Relaxed structures: P42/mnm SnO2(101) on Pbcm PbO(100)

1 cell of SnO2(101) on 1 of PbO(100), with [010] along [001]; the film is strained by −0.6% and −4.0% in the plane and +1.9% along its normal. The learned potential PET-MAD placed the film on the substrate, for up to three pairs of terminations. DFT then relaxed up to 6 Å on each side of the interface, with the rest of the substrate held and the rest of the film rigid, and the same atoms of each slab alone.

The interface (44 O, 16 Pb and 14 Sn atoms), relaxed in r2SCAN+rVV10:
74
Lattice="4.724 0 0 0 5.5022 0 0 0 56" pbc="T T F"
Pb 3.555 2.788 7.472
Pb 1.193 5.42 7.47
O 1.194 3.232 8.035
O 3.555 4.978 8.034
O 1.192 0.485 9.625
O 3.557 2.225 9.628
Pb 3.558 0.038 10.189
Pb 1.196 2.67 10.193
Pb 3.543 2.809 13.401
Pb 1.181 5.444 13.401
O 1.181 3.254 13.971
O 3.543 4.999 13.971
O 1.181 0.503 15.563
O 3.543 2.248 15.563
Pb 3.543 0.058 16.133
Pb 1.181 2.693 16.133
Pb 3.543 2.809 19.316
Pb 1.181 5.444 19.316
O 1.181 3.254 19.886
O 3.543 4.999 19.886
O 1.181 0.503 21.478
O 3.543 2.248 21.478
Pb 3.543 0.058 22.048
Pb 1.181 2.693 22.048
Pb 1.027 0.301 25.29
Pb 3.402 3.184 25.309
O 1.021 3.632 25.873
O 3.386 5.376 25.856
O 0.988 0.886 27.426
O 3.422 2.653 27.465
Pb 3.387 0.445 28.022
Pb 1.014 3.061 28.047
O 0.12 1.6 30.541
O 4.149 4.356 30.568
Sn 0.822 5.49 31.444
Sn 3.46 2.743 31.453
O 2.44 1.069 32.176
O 1.837 3.817 32.184
O 4.217 2.581 33.333
O 0.066 5.338 33.331
Sn 3.3 0.942 34.113
Sn 0.979 3.696 34.113
O 1.875 2.08 34.957
O 2.406 4.83 34.958
O 4.264 0.8 35.959
O 0.016 3.55 35.959
Sn 0.96 1.968 36.817
Sn 3.322 4.718 36.818
O 1.901 0.382 37.675
O 2.379 3.134 37.676
O 0.016 1.83 38.667
O 4.264 4.582 38.667
Sn 0.96 0.248 39.525
Sn 3.322 2.998 39.526
O 2.379 1.414 40.383
O 1.901 4.164 40.382
O 0.016 0.11 41.374
O 4.264 2.861 41.375
Sn 3.322 1.278 42.234
Sn 0.96 4.03 42.233
O 1.901 2.444 43.09
O 2.379 5.196 43.091
O 4.237 1.163 44.09
O 0.043 3.912 44.088
Sn 0.934 2.303 44.943
Sn 3.348 5.053 44.944
O 1.846 0.655 45.699
O 2.436 3.405 45.701
O 0.085 2.171 46.877
O 4.197 4.923 46.877
Sn 1.125 0.497 47.601
Sn 3.159 3.249 47.603
O 2.521 1.618 48.489
O 1.758 4.367 48.485

The strained slab of P42/mnm SnO2(101) alone (28 O and 14 Sn atoms), relaxed in r2SCAN+rVV10:
42
Lattice="4.724 0 0 0 5.5022 0 0 0 32" pbc="T T F"
O 0.146 1.622 7.046
O 4.131 4.373 7.046
Sn 0.796 0 7.929
Sn 3.482 2.751 7.929
O 2.444 1.078 8.652
O 1.833 3.829 8.651
O 4.208 2.598 9.823
O 0.071 5.349 9.823
Sn 3.295 0.95 10.585
Sn 0.984 3.701 10.586
O 1.874 2.086 11.433
O 2.405 4.838 11.433
O 4.263 0.807 12.434
O 0.015 3.557 12.434
Sn 0.958 1.975 13.292
Sn 3.321 4.726 13.293
O 1.9 0.389 14.149
O 2.377 3.141 14.151
O 0.015 1.837 15.142
O 4.263 4.589 15.142
Sn 0.958 0.255 16
Sn 3.321 3.005 16.001
O 2.377 1.421 16.858
O 1.9 4.171 16.857
O 0.015 0.117 17.849
O 4.263 2.868 17.85
Sn 3.321 1.285 18.709
Sn 0.958 4.037 18.708
O 1.9 2.451 19.565
O 2.377 5.203 19.566
O 4.236 1.17 20.564
O 0.042 3.92 20.563
Sn 0.932 2.31 21.418
Sn 3.347 5.06 21.419
O 1.844 0.662 22.174
O 2.435 3.412 22.176
O 0.083 2.179 23.352
O 4.196 4.93 23.352
Sn 1.124 0.504 24.076
Sn 3.158 3.256 24.078
O 2.52 1.625 24.964
O 1.757 4.374 24.96
